Relaxed point defects in Mg2GaSbN4 (Pmn21)

Each is one defect in a periodic cell, named by the atoms that it adds and removes. Nearby atoms may have rearranged, and its site needn't be the most stable one. Unless it was free, the lattice is the bulk crystal's, which may come from another functional.

N in place of one Ga atom (Ga7Mg16N33Sb8, charge -3, atomic moments summing to 0.6 μB), loosely relaxed in r2SCAN:
64
Lattice="6.55 5.8715 -5.3396 6.55 -5.8715 -5.3396 -6.55 5.8715 -5.3396" pbc="T T T"
N 6.561 4.948 -14.076
Mg 4.911 3.949 -13.329
Mg 8.218 3.938 -13.324
N 3.269 0.889 -11.424
N 9.833 0.865 -11.414
N 1.835 3.814 -11.419
N 3.261 6.798 -11.42
N 4.971 4.043 -11.274
N 8.131 4.05 -11.267
N 1.593 9.805 -11.306
N 6.561 1.076 -11.234
Mg 1.65 1.976 -10.727
Mg 4.865 2.038 -10.729
Mg 8.256 2.044 -10.724
Sb 3.237 4.913 -10.727
Ga 6.554 4.945 -10.669
N 0.1 6.579 -10.65
Mg 1.695 7.842 -10.654
N 6.555 -0.913 -8.94
N 3.246 -0.852 -8.717
N 9.856 -0.863 -8.69
N 4.845 1.945 -8.705
N 8.27 1.941 -8.694
N 6.554 4.948 -8.71
N 3.277 4.996 -8.71
N -1.628 1.914 -8.629
N 1.647 1.908 -8.629
N 1.671 7.817 -8.561
N -1.664 7.838 -8.537
Mg 4.932 -1.948 -8.149
Mg 8.156 -1.931 -8.081
Mg 4.911 3.893 -8.066
Mg 8.202 3.894 -8.079
Sb 0.011 0.937 -8.025
Sb 6.556 0.914 -8.038
Ga 3.304 0.983 -8.045
Ga 9.814 0.981 -8.038
Mg -1.646 3.918 -8.023
Mg 1.683 3.898 -8.018
Ga 3.292 6.817 -8.013
Sb 0.003 6.868 -7.876
N 0.029 4.939 -7.836
N 4.58 -2.163 -6.2
N 3.324 0.927 -6.086
N 6.556 -5.005 -6.009
N 0.01 0.92 -6.028
N 4.965 3.93 -5.951
N -1.731 3.891 -5.908
N 1.744 3.874 -5.905
Ga 0.013 4.941 -5.614
Mg 4.901 -3.919 -5.389
Sb 3.337 -0.96 -5.391
Mg -1.65 1.933 -5.383
Mg 1.674 1.925 -5.371
Sb -3.307 4.927 -5.356
Ga 6.556 4.895 -5.353
Mg 4.886 1.969 -5.287
Sb 3.309 4.909 -5.335
N 5.945 -0.189 -4.91
N 3.287 -0.88 -3.371
N -1.631 1.864 -3.32
N 1.643 1.885 -3.298
Sb 0.006 0.925 -2.668
Ga 3.274 0.949 -2.683

N in place of one Ga atom (Ga7Mg16N33Sb8, charge -5, atomic moments summing to 0.6 μB), loosely relaxed in r2SCAN:
64
Lattice="6.55 5.8715 -5.3396 6.55 -5.8715 -5.3396 -6.55 5.8715 -5.3396" pbc="T T T"
N 6.597 4.93 -14.042
Mg 4.931 3.929 -13.296
Mg 8.308 3.942 -13.223
N 3.275 0.905 -11.387
N 6.601 1.088 -11.421
N 1.819 3.828 -11.409
N 3.241 6.799 -11.431
N 1.604 9.809 -11.323
N 4.973 4.043 -11.239
N 8.185 4.136 -11.184
Mg 4.943 2.004 -10.75
Mg 8.3 2.069 -10.823
Mg 1.658 1.982 -10.718
Sb 3.229 4.924 -10.715
Mg 1.628 7.815 -10.65
Ga 0.021 10.74 -10.667
Ga 6.579 4.957 -10.65
N 0.045 6.593 -10.26
N 6.574 -0.872 -8.937
N 8.319 1.943 -8.777
N 9.879 -0.88 -8.667
N 3.264 -0.825 -8.71
N 4.884 1.939 -8.691
N 3.276 4.99 -8.698
N 6.547 4.951 -8.682
N -1.615 1.897 -8.617
N 1.653 1.909 -8.639
N -1.756 7.866 -8.525
N 1.763 7.872 -8.533
Mg 4.951 -1.93 -8.154
Mg 8.157 -1.922 -8.081
Ga 9.805 0.982 -8.059
Mg 4.918 3.883 -8.058
Mg 8.216 3.88 -8.133
Sb 0.01 6.794 -8.136
Sb 0.03 0.934 -8.009
Sb 6.598 0.933 -7.955
Ga 3.32 0.998 -8.035
Mg -1.673 3.881 -7.963
Mg 1.684 3.881 -7.997
Ga -3.279 6.836 -7.988
Ga 3.303 6.843 -7.998
N 0.006 4.852 -7.847
N 4.338 -2.36 -6.306
N 3.227 0.984 -6.102
N 3.318 6.67 -6.069
N 6.565 -5.017 -5.974
N -0.03 0.934 -6.019
N -1.733 3.896 -5.863
N 1.733 3.864 -5.884
N 4.98 3.914 -5.94
Ga 0.023 5.01 -5.668
N 5.697 -0.057 -5.521
Mg 4.886 -3.966 -5.359
Sb 3.517 -0.887 -5.364
Mg -1.681 1.934 -5.373
Mg 1.626 1.924 -5.332
Mg 4.866 1.944 -5.286
Sb -3.311 4.934 -5.338
Sb 3.31 4.871 -5.313
N 3.304 -0.866 -3.322
N -1.61 1.852 -3.325
N 1.622 1.886 -3.259
Sb -0.003 0.921 -2.639

Mg in place of one N atom (Ga8Mg17N31Sb8, charge +1), loosely relaxed in r2SCAN:
64
Lattice="6.55 5.8715 -5.3396 6.55 -5.8715 -5.3396 -6.55 5.8715 -5.3396" pbc="T T T"
N 6.595 5.005 -14.104
Mg 4.982 3.903 -13.403
Mg 8.212 3.966 -13.324
N 3.34 6.916 -11.469
N 9.871 0.932 -11.392
N 3.324 1.001 -11.397
N 1.764 3.993 -11.395
N 1.77 9.824 -11.385
N 4.962 4.05 -11.31
N 6.587 0.996 -11.193
N 8.19 4.008 -11.211
Mg 1.692 2.029 -10.72
Mg 8.254 2.001 -10.673
Mg 4.951 2.057 -10.681
Sb 3.321 5.026 -10.728
Ga 6.563 4.995 -10.728
Ga 0.062 10.793 -10.718
Ga 0.092 4.764 -10.634
Mg 1.602 7.815 -10.595
N 9.873 -0.985 -8.787
N 6.451 5.059 -8.781
N 6.6 -0.904 -8.739
N 3.316 -0.85 -8.667
N 3.25 5.074 -8.725
N 1.731 1.926 -8.633
N 4.967 1.941 -8.577
N -1.686 1.984 -8.574
N -1.605 7.805 -8.585
N 8.312 1.968 -8.526
N 1.667 7.872 -8.543
Mg -1.238 4.126 -8.373
Mg 8.032 4.053 -8.236
Mg 8.233 -1.99 -8.106
Ga 9.863 0.759 -8.146
Sb 0.046 1 -8.05
Mg 1.666 3.923 -8.141
Mg 4.897 3.948 -8.07
Mg 4.95 -1.915 -8.029
Sb 6.607 0.941 -7.968
Ga 3.342 0.991 -7.982
Ga -3.205 6.85 -8.01
Ga 3.283 6.913 -8.005
Sb 0.043 6.767 -7.898
Mg -3.141 2.959 -7.162
N 0.064 0.938 -6.061
N -1.625 3.985 -6.051
N 6.606 -4.966 -6.001
N 4.904 -1.924 -5.97
N 6.601 0.801 -5.965
N 3.331 0.949 -6.034
N 1.624 3.989 -6.034
N 4.994 3.952 -5.986
Mg 4.941 -3.895 -5.367
Mg 1.694 1.991 -5.403
Sb 3.316 4.92 -5.446
Ga 0.04 4.995 -5.35
Sb 3.318 -0.909 -5.346
Mg 4.984 1.946 -5.331
Mg -1.49 1.98 -5.286
Sb -3.219 5.065 -5.305
N 3.373 -0.953 -3.302
N 1.693 1.883 -3.307
N -1.618 1.974 -3.25
Sb 0.022 0.995 -2.657

Mg in place of one N atom (Ga8Mg17N31Sb8, charge +3), loosely relaxed in r2SCAN:
64
Lattice="6.55 5.8715 -5.3396 6.55 -5.8715 -5.3396 -6.55 5.8715 -5.3396" pbc="T T T"
N 6.547 4.978 -14.043
Mg 4.955 3.893 -13.336
Mg 8.138 3.893 -13.337
Ga 3.268 6.892 -13.328
N 3.364 0.87 -11.405
N 9.731 0.871 -11.405
N 3.251 6.833 -11.38
N 6.547 0.857 -11.263
N 4.901 4.007 -11.257
N 8.192 4.007 -11.258
N 1.627 9.875 -11.251
N 1.528 3.958 -11.195
Mg 1.79 1.871 -10.841
Mg 4.925 1.998 -10.767
Mg 8.168 1.998 -10.768
Sb 3.254 4.974 -10.661
Ga 6.547 4.939 -10.642
Mg 1.617 7.878 -10.642
Ga -0.002 10.824 -10.646
Mg -0.001 3.277 -9.739
N -1.549 2.048 -8.657
N 1.541 2.05 -8.659
N 4.83 2.022 -8.673
N 8.263 2.022 -8.674
N 3.226 5.003 -8.672
N 6.546 4.994 -8.691
N 3.221 -0.817 -8.599
N 9.873 -0.817 -8.598
N 6.546 -0.815 -8.466
N -1.599 7.754 -8.55
N 1.591 7.753 -8.549
Mg 4.834 -1.97 -8.094
Mg 8.258 -1.969 -8.097
Sb 6.548 1.194 -8.128
Ga 3.277 1.02 -7.989
Mg 4.909 3.991 -8.019
Mg 8.183 3.991 -8.019
Sb -0.004 6.609 -7.975
Ga -3.221 6.828 -8.004
Ga 3.214 6.829 -8.004
Sb -0.003 0.914 -7.945
Mg -1.889 3.858 -7.725
Mg 1.884 3.856 -7.722
Ga 6.547 -0.79 -6.262
N 6.547 1.065 -6.127
N -0.003 0.911 -5.966
N 3.293 0.962 -6.041
N 6.546 -4.904 -5.937
N 5.016 -1.913 -5.855
N 4.919 4.003 -5.912
N -1.625 3.946 -5.723
N 1.62 3.945 -5.719
Mg 4.754 -4 -5.494
Sb 3.289 -0.898 -5.321
Mg -1.649 1.928 -5.257
Mg 1.641 1.928 -5.255
Mg 4.927 2.007 -5.302
Ga -0.003 4.939 -5.198
Sb -3.301 4.962 -5.245
Sb 3.296 4.963 -5.244
N 3.316 -0.868 -3.333
N -1.677 1.907 -3.178
N 1.668 1.907 -3.175
Sb -0.006 0.958 -2.613

Mg in place of one N atom (Ga8Mg17N31Sb8, charge +5), loosely relaxed in r2SCAN:
64
Lattice="6.55 5.8715 -5.3396 6.55 -5.8715 -5.3396 -6.55 5.8715 -5.3396" pbc="T T T"
N 6.547 4.953 -14.034
Mg 4.906 3.984 -13.329
Mg 8.188 3.984 -13.33
Ga 3.264 6.868 -13.329
N 3.436 0.864 -11.421
N 9.657 0.863 -11.422
N 3.259 6.827 -11.382
N 4.898 4 -11.254
N 8.196 3.999 -11.254
N 1.63 9.914 -11.26
N 6.547 0.88 -11.242
N 1.528 3.941 -11.179
Mg 1.854 1.842 -10.883
Mg 4.888 2.032 -10.66
Mg 8.206 2.032 -10.66
Sb 3.245 4.975 -10.661
Mg 1.631 7.908 -10.728
Ga 6.547 4.941 -10.635
Ga -0.003 10.85 -10.635
Mg -0.003 3.003 -9.873
N -1.554 1.98 -8.693
N 1.549 1.979 -8.692
N 3.193 5.002 -8.674
N 6.546 5.014 -8.69
N 3.265 -0.824 -8.619
N 9.83 -0.823 -8.618
N 4.838 2.028 -8.611
N 8.253 2.028 -8.611
N -1.648 7.801 -8.614
N 1.64 7.8 -8.614
N 6.546 -0.82 -8.519
Mg 4.862 -1.965 -8.065
Mg 8.232 -1.964 -8.068
Sb 6.545 1.156 -8.09
Ga 3.28 0.995 -7.989
Mg 4.924 4.015 -8.016
Mg 8.169 4.015 -8.015
Ga -3.252 6.803 -7.996
Ga 3.244 6.802 -7.998
Sb -0.003 0.886 -7.929
Sb -0.003 7.103 -7.837
Mg -1.983 3.724 -7.747
Mg 1.978 3.723 -7.746
Ga 6.547 -0.802 -6.151
N 6.546 1.045 -6.09
N -0.003 0.903 -5.957
N 3.284 0.955 -6.042
N 6.547 -4.855 -5.919
N 4.915 4.043 -5.92
N 5.017 -1.932 -5.838
N -1.609 3.933 -5.779
N 1.604 3.933 -5.777
Mg 4.688 -4.03 -5.546
Mg 4.912 2.037 -5.388
Sb 3.298 -0.897 -5.321
Sb -3.271 4.955 -5.262
Sb 3.265 4.956 -5.26
Mg -1.642 1.919 -5.245
Mg 1.635 1.919 -5.244
Ga -0.002 4.881 -5.206
N 3.349 -0.869 -3.334
N -1.684 1.911 -3.161
N 1.677 1.912 -3.162
Sb -0.002 0.971 -2.605

Mg in place of one N atom (Ga8Mg17N31Sb8, charge +2, atomic moments summing to 0.6 μB), loosely relaxed in r2SCAN:
64
Lattice="6.55 5.8715 -5.3396 6.55 -5.8715 -5.3396 -6.55 5.8715 -5.3396" pbc="T T T"
N 6.596 4.993 -14.105
Mg 4.988 3.888 -13.406
Mg 8.21 3.953 -13.33
N 3.333 6.912 -11.471
N 9.873 0.931 -11.386
N 3.321 0.999 -11.392
N 1.775 9.825 -11.382
N 6.587 0.954 -11.252
N 1.728 4.01 -11.342
N 4.954 4.042 -11.316
N 8.2 4.001 -11.219
Mg 1.687 2.018 -10.716
Mg 4.955 2.046 -10.709
Mg 8.248 1.99 -10.699
Sb 3.331 5.031 -10.716
Ga 6.562 4.987 -10.729
Ga 0.064 10.794 -10.719
Mg 1.609 7.832 -10.599
N 9.876 -0.985 -8.767
N 6.453 5.062 -8.786
N 6.598 -0.896 -8.73
N 3.316 -0.849 -8.658
N 3.26 5.073 -8.719
N 1.701 1.935 -8.631
N 4.958 1.948 -8.603
N -1.669 1.991 -8.569
N -1.598 7.776 -8.592
N 8.314 1.972 -8.548
N 1.662 7.843 -8.548
Mg -1.27 4.115 -8.36
Mg 8.028 4.056 -8.233
Mg 8.231 -1.988 -8.091
Ga 9.867 0.763 -8.144
Mg 1.737 3.898 -8.079
Mg 4.907 3.952 -8.069
Mg 4.951 -1.911 -8.012
Sb 0.04 0.975 -8.037
Ga 3.331 0.995 -7.992
Sb 6.605 0.966 -8.007
Ga -3.211 6.842 -8
Ga 3.29 6.905 -7.996
Sb 0.046 6.742 -7.945
Mg -3.152 2.957 -7.155
N 0.062 0.931 -6.051
N -1.627 3.981 -6.055
N 6.606 -4.969 -6
N 3.33 0.95 -6.043
N 6.597 0.862 -5.999
N 1.635 3.983 -6.005
N 4.993 3.956 -5.984
N 4.946 -1.901 -5.906
Mg 4.945 -3.907 -5.361
Ga 6.63 -1.001 -5.442
Mg 1.693 1.984 -5.385
Sb 3.325 4.924 -5.426
Sb 3.306 -0.896 -5.333
Mg -1.494 1.979 -5.278
Mg 4.969 1.964 -5.34
Ga 0.037 4.971 -5.349
Sb -3.215 5.063 -5.299
N 3.364 -0.955 -3.297
N 1.697 1.888 -3.29
N -1.622 1.983 -3.235
Sb 0.021 0.995 -2.653

Mg in place of one N atom (Ga8Mg17N31Sb8, charge +4, atomic moments summing to 0.6 μB), loosely relaxed in r2SCAN:
64
Lattice="6.55 5.8715 -5.3396 6.55 -5.8715 -5.3396 -6.55 5.8715 -5.3396" pbc="T T T"
N 6.547 4.967 -14.037
Mg 4.936 3.932 -13.333
Mg 8.158 3.932 -13.334
Ga 3.267 6.883 -13.332
N 3.411 0.861 -11.418
N 9.683 0.861 -11.418
N 3.255 6.832 -11.382
N 4.901 4.006 -11.255
N 8.193 4.006 -11.255
N 1.624 9.9 -11.255
N 6.547 0.868 -11.243
N 1.532 3.948 -11.184
Mg 1.844 1.856 -10.872
Mg 4.915 2.016 -10.72
Mg 8.179 2.015 -10.72
Sb 3.253 4.977 -10.662
Mg 1.625 7.899 -10.681
Ga 6.547 4.941 -10.634
Ga -0.003 10.847 -10.637
Mg -0.003 3.068 -9.844
N -1.55 2.013 -8.676
N 1.543 2.013 -8.675
N 3.214 5.003 -8.674
N 6.546 5.009 -8.684
N 3.24 -0.821 -8.608
N 9.854 -0.821 -8.607
N 4.836 2.024 -8.646
N 8.257 2.024 -8.646
N -1.628 7.781 -8.578
N 1.621 7.781 -8.578
N 6.547 -0.816 -8.49
Mg 4.851 -1.96 -8.073
Mg 8.243 -1.961 -8.073
Sb 6.547 1.176 -8.106
Ga 3.277 1.011 -7.992
Mg 4.918 4.001 -8.015
Mg 8.175 4.001 -8.015
Ga -3.237 6.815 -8.003
Ga 3.23 6.816 -8.003
Sb -0.004 0.896 -7.93
Sb -0.003 6.817 -7.922
Mg -1.925 3.799 -7.745
Mg 1.918 3.799 -7.745
Ga 6.547 -0.795 -6.178
N 6.547 1.055 -6.104
N -0.003 0.908 -5.956
N 3.289 0.961 -6.042
N 6.547 -4.856 -5.917
N 4.92 4.029 -5.915
N 5.012 -1.923 -5.844
N -1.615 3.939 -5.754
N 1.609 3.939 -5.754
Mg 4.7 -4.016 -5.533
Sb 3.29 -0.894 -5.322
Mg 4.919 2.027 -5.341
Sb -3.285 4.957 -5.254
Sb 3.278 4.957 -5.254
Mg -1.646 1.927 -5.248
Mg 1.639 1.927 -5.248
Ga -0.003 4.916 -5.198
N 3.329 -0.868 -3.335
N -1.679 1.915 -3.164
N 1.673 1.915 -3.164
Sb -0.003 0.97 -2.604

Mg in place of one Ga atom (Ga7Mg17N32Sb8, charge -1), relaxed in r2SCAN:
64
Lattice="6.55 5.8715 -5.3396 6.55 -5.8715 -5.3396 -6.55 5.8715 -5.3396" pbc="T T T"
N 6.552 4.949 -14.059
Mg 4.92 3.906 -13.358
Mg 8.184 3.906 -13.358
Ga 3.273 6.828 -13.335
N 3.285 0.915 -11.394
N 9.819 0.915 -11.394
N 3.283 6.793 -11.384
N 6.551 0.898 -11.324
N 1.721 3.91 -11.3
N 4.954 3.974 -11.268
N 8.149 3.974 -11.268
N 1.633 9.839 -11.27
Mg 1.66 1.964 -10.697
Mg 4.912 1.972 -10.704
Mg 8.191 1.972 -10.704
Sb 3.281 4.925 -10.68
Ga 6.552 4.922 -10.663
Mg 1.636 7.832 -10.696
Ga 0.003 10.785 -10.672
N 3.267 -0.883 -8.672
N 6.552 -0.916 -8.706
N 9.836 -0.883 -8.672
N 6.552 4.949 -8.706
N 3.286 4.984 -8.672
N -1.647 1.907 -8.597
N 1.65 1.907 -8.596
N 4.892 1.913 -8.617
N 8.211 1.913 -8.618
N 0.002 4.939 -8.641
N -1.647 7.783 -8.592
N 1.649 7.783 -8.592
Mg 4.905 -1.963 -8.018
Mg 8.198 -1.963 -8.018
Sb 0.002 0.931 -7.999
Ga 3.28 0.956 -7.995
Sb 6.551 0.95 -7.984
Mg -1.629 3.916 -8.025
Mg 1.633 3.916 -8.025
Mg 4.915 3.905 -8.026
Mg 8.19 3.904 -8.026
Ga -3.271 6.822 -8.007
Sb 0.002 6.777 -7.992
Ga 3.274 6.822 -8.008
N 6.552 -4.984 -5.994
N 4.834 -1.961 -5.96
N 0.002 0.892 -6
N 3.271 0.922 -6.044
N 6.552 0.967 -6.024
N -1.627 3.958 -5.917
N 1.631 3.959 -5.918
N 4.922 3.969 -5.93
Mg 4.894 -3.908 -5.358
Mg 6.552 -0.98 -5.351
Mg -1.639 1.961 -5.357
Mg 1.642 1.961 -5.357
Mg 4.918 1.961 -5.356
Sb 3.272 -0.947 -5.341
Sb -3.27 4.944 -5.328
Ga 0.002 4.927 -5.324
Sb 3.274 4.945 -5.328
N 3.268 -0.887 -3.333
N -1.644 1.903 -3.267
N 1.647 1.903 -3.267
Sb 0.002 0.931 -2.655

Mg in place of one Sb atom (Ga8Mg17N32Sb7, charge -3), relaxed in r2SCAN:
64
Lattice="6.55 5.8715 -5.3396 6.55 -5.8715 -5.3396 -6.55 5.8715 -5.3396" pbc="T T T"
N 6.552 4.901 -14.081
Mg 4.96 3.965 -13.374
Mg 8.144 3.965 -13.374
Ga 3.34 6.869 -13.365
N 3.274 0.92 -11.393
N 9.829 0.919 -11.393
N 3.244 6.787 -11.385
N 6.552 0.894 -11.336
N 4.908 3.942 -11.259
N 8.196 3.942 -11.259
N 1.616 3.963 -11.28
N 1.651 9.826 -11.303
Mg 4.897 1.961 -10.681
Mg 8.207 1.961 -10.681
Ga 0.002 4.909 -10.661
Sb 3.272 4.941 -10.675
Ga 6.551 4.982 -10.7
Mg 1.645 7.847 -10.687
Mg 1.621 1.941 -10.623
Ga 0.003 10.8 -10.601
N 3.3 -0.892 -8.666
N 6.552 -0.936 -8.708
N 9.804 -0.892 -8.667
N 6.552 4.904 -8.709
N 0.002 4.96 -8.707
N 3.274 5.001 -8.674
N 4.927 1.889 -8.598
N 8.176 1.889 -8.598
N -1.721 1.957 -8.607
N 1.724 1.957 -8.607
N -1.655 7.787 -8.59
N 1.658 7.787 -8.59
Mg 4.913 -1.979 -8.029
Mg 8.191 -1.978 -8.029
Mg 0.002 0.945 -7.993
Sb 6.552 0.921 -7.987
Ga 3.213 0.998 -8.025
Mg -1.637 3.863 -8.034
Mg 1.641 3.863 -8.034
Mg 4.904 3.892 -8.042
Mg 8.2 3.892 -8.042
Sb 0.001 6.816 -7.999
Ga 3.286 6.832 -8.003
N 6.552 -4.991 -6.058
N 3.31 0.916 -6.046
N 6.552 0.888 -5.981
N 4.904 3.955 -5.963
N 4.938 -1.909 -5.941
N 0.002 0.883 -5.913
N -1.621 3.982 -5.926
N 1.626 3.981 -5.926
Mg -1.605 1.932 -5.431
Mg 1.609 1.932 -5.43
Mg 4.933 -3.931 -5.283
Sb 3.282 -0.931 -5.335
Mg 4.908 1.976 -5.348
Sb -3.28 4.941 -5.321
Ga 0.002 4.912 -5.328
Sb 3.284 4.94 -5.322
N 3.28 -0.871 -3.334
N -1.662 1.915 -3.282
N 1.665 1.916 -3.281
Sb 0.002 0.914 -2.722
Ga 3.267 0.961 -2.663

Mg in place of one Sb atom (Ga8Mg17N32Sb7, charge -2, atomic moments summing to 0.7 μB), loosely relaxed in r2SCAN:
64
Lattice="6.55 5.8715 -5.3396 6.55 -5.8715 -5.3396 -6.55 5.8715 -5.3396" pbc="T T T"
N 6.552 4.925 -14.101
Mg 4.963 3.946 -13.369
Mg 8.142 3.945 -13.37
Ga 3.321 6.851 -13.353
N 3.277 0.921 -11.393
N 9.828 0.921 -11.393
N 3.257 6.789 -11.384
N 6.552 0.891 -11.337
N 1.621 3.961 -11.275
N 4.916 3.951 -11.263
N 8.189 3.951 -11.263
N 1.648 9.827 -11.297
Mg 4.903 1.962 -10.69
Mg 8.201 1.962 -10.689
Ga 0.002 4.907 -10.659
Sb 3.275 4.942 -10.671
Ga 6.552 4.974 -10.696
Mg 1.645 7.844 -10.688
Mg 1.623 1.941 -10.647
Ga 0.002 10.796 -10.635
N 3.284 -0.895 -8.665
N 6.552 -0.936 -8.703
N 9.82 -0.895 -8.665
N 6.552 4.915 -8.713
N 0.002 4.954 -8.706
N 3.272 4.993 -8.671
N 4.921 1.893 -8.6
N 8.181 1.893 -8.6
N -1.738 1.958 -8.613
N 1.74 1.957 -8.613
N -1.651 7.785 -8.592
N 1.655 7.785 -8.592
Mg 4.91 -1.981 -8.026
Mg 8.194 -1.981 -8.026
Mg 0 0.947 -8.003
Sb 6.552 0.92 -7.987
Ga 3.232 0.978 -8.014
Mg -1.633 3.878 -8.022
Mg 1.636 3.878 -8.022
Mg 4.908 3.898 -8.039
Mg 8.196 3.898 -8.04
Ga -3.28 6.83 -8.004
Sb 0.002 6.81 -7.999
Ga 3.283 6.83 -8.004
N 6.552 -4.991 -6.05
N 3.297 0.918 -6.044
N 6.552 0.883 -5.985
N 4.907 3.956 -5.957
N 4.933 -1.91 -5.935
N 0.001 0.885 -5.946
N -1.62 3.981 -5.92
N 1.625 3.98 -5.92
Mg -1.608 1.947 -5.411
Mg 1.611 1.947 -5.411
Mg 4.931 -3.931 -5.307
Sb 3.279 -0.929 -5.331
Mg 4.909 1.973 -5.347
Sb -3.278 4.943 -5.324
Ga 0.002 4.918 -5.322
Sb 3.283 4.943 -5.324
N 3.282 -0.877 -3.332
N -1.66 1.911 -3.279
N 1.662 1.911 -3.279
Sb 0.001 0.917 -2.709

Ga in place of one N atom (Ga9Mg16N31Sb8, charge +2), loosely relaxed in r2SCAN:
64
Lattice="6.55 5.8715 -5.3396 6.55 -5.8715 -5.3396 -6.55 5.8715 -5.3396" pbc="T T T"
N 6.547 4.958 -14.043
Mg 4.934 3.928 -13.326
Mg 8.16 3.927 -13.327
Ga 3.245 6.828 -13.307
N 3.285 0.912 -11.385
N 9.808 0.913 -11.385
N 3.227 6.818 -11.356
N 1.532 3.976 -11.251
N 1.635 9.855 -11.258
N 6.546 0.92 -11.201
N 4.889 4.016 -11.244
N 8.205 4.017 -11.244
Mg 4.879 2.012 -10.758
Mg 8.213 2.012 -10.758
Mg 1.675 1.898 -10.71
Ga 6.547 4.938 -10.643
Sb 3.245 4.977 -10.64
Mg 1.613 7.873 -10.628
Ga -0.003 10.786 -10.646
Ga -0.001 3.84 -9.599
N 4.809 2.01 -8.668
N 8.284 2.012 -8.669
N 6.547 4.947 -8.695
N 3.256 -0.867 -8.623
N 9.838 -0.866 -8.621
N -1.669 1.891 -8.581
N 1.661 1.891 -8.581
N 3.184 4.991 -8.646
N 6.546 -0.812 -8.494
N -1.639 7.82 -8.528
N 1.629 7.818 -8.528
Mg 8.253 -2.018 -8.151
Sb 6.549 1.224 -8.176
Mg 4.84 -2.02 -8.148
Sb -0.004 0.916 -7.973
Ga 3.296 0.955 -7.968
Mg 4.885 3.975 -8.014
Mg 8.209 3.976 -8.014
Ga -3.235 6.843 -7.988
Ga 3.226 6.843 -7.988
Sb -0.005 6.716 -7.949
Mg -1.817 3.778 -7.776
Mg 1.812 3.777 -7.774
Ga 6.548 -0.777 -6.406
N 6.546 1.073 -6.163
N 6.547 -4.982 -5.963
N -0.003 0.897 -5.981
N 3.317 0.945 -6.017
N 5.013 -1.896 -5.913
N 4.91 3.984 -5.918
N -1.617 3.959 -5.758
N 1.613 3.959 -5.756
Mg 4.868 -3.974 -5.37
Sb 3.299 -0.896 -5.3
Mg -1.648 1.92 -5.296
Mg 1.641 1.919 -5.297
Mg 4.93 2.002 -5.287
Sb -3.302 4.972 -5.271
Sb 3.298 4.973 -5.269
Ga -0.002 4.96 -5.235
N 3.359 -0.88 -3.307
N -1.656 1.868 -3.224
N 1.648 1.869 -3.225
Sb -0.003 0.914 -2.619

Ga in place of one N atom (Ga9Mg16N31Sb8, charge +4), loosely relaxed in r2SCAN:
64
Lattice="6.55 5.8715 -5.3396 6.55 -5.8715 -5.3396 -6.55 5.8715 -5.3396" pbc="T T T"
N 6.547 4.962 -14.051
Mg 4.944 3.905 -13.337
Mg 8.15 3.905 -13.338
Ga 3.249 6.863 -13.323
N 3.299 0.911 -11.386
N 9.795 0.91 -11.385
N 3.242 6.807 -11.379
N 6.546 0.841 -11.292
N 4.885 3.995 -11.263
N 8.209 3.993 -11.264
N 1.636 9.848 -11.257
N 1.455 3.982 -11.094
Mg 1.676 1.888 -10.768
Mg 4.888 1.995 -10.768
Mg 8.204 1.994 -10.768
Ga 6.548 4.924 -10.654
Mg 1.626 7.866 -10.664
Ga -0.002 10.781 -10.658
Sb 3.255 4.966 -10.627
Ga -0.004 3.776 -9.585
N 4.818 2.022 -8.688
N 8.275 2.022 -8.687
N 6.546 4.964 -8.715
N 3.228 -0.829 -8.609
N 9.867 -0.828 -8.608
N -1.562 2.019 -8.632
N 1.556 2.017 -8.631
N 3.217 4.997 -8.642
N -1.623 7.74 -8.561
N 1.615 7.739 -8.561
N 6.546 -0.793 -8.477
Mg 4.848 -1.99 -8.23
Mg 8.245 -1.989 -8.239
Sb 6.546 1.241 -8.144
Sb -0.003 0.907 -7.962
Ga 3.295 0.991 -7.984
Mg 4.911 3.985 -8.019
Mg 8.182 3.986 -8.019
Sb -0.004 6.714 -7.979
Ga -3.264 6.823 -7.98
Ga 3.256 6.823 -7.979
Mg -1.918 3.798 -7.693
Mg 1.911 3.798 -7.694
Ga 6.547 -0.776 -6.395
N 6.547 1.07 -6.149
N 6.547 -4.994 -5.971
N -0.004 0.889 -5.982
N 3.302 0.937 -6.04
N 4.909 3.977 -5.918
N 5.086 -1.888 -5.757
N -1.635 3.95 -5.693
N 1.63 3.95 -5.692
Mg 4.867 -3.982 -5.429
Sb 3.284 -0.903 -5.288
Mg -1.645 1.902 -5.273
Mg 1.638 1.902 -5.274
Mg 4.918 1.995 -5.325
Sb -3.326 4.984 -5.26
Sb 3.321 4.984 -5.258
Ga -0.003 4.925 -5.221
N 3.327 -0.875 -3.303
N -1.661 1.888 -3.198
N 1.653 1.889 -3.2
Sb -0.002 0.918 -2.621
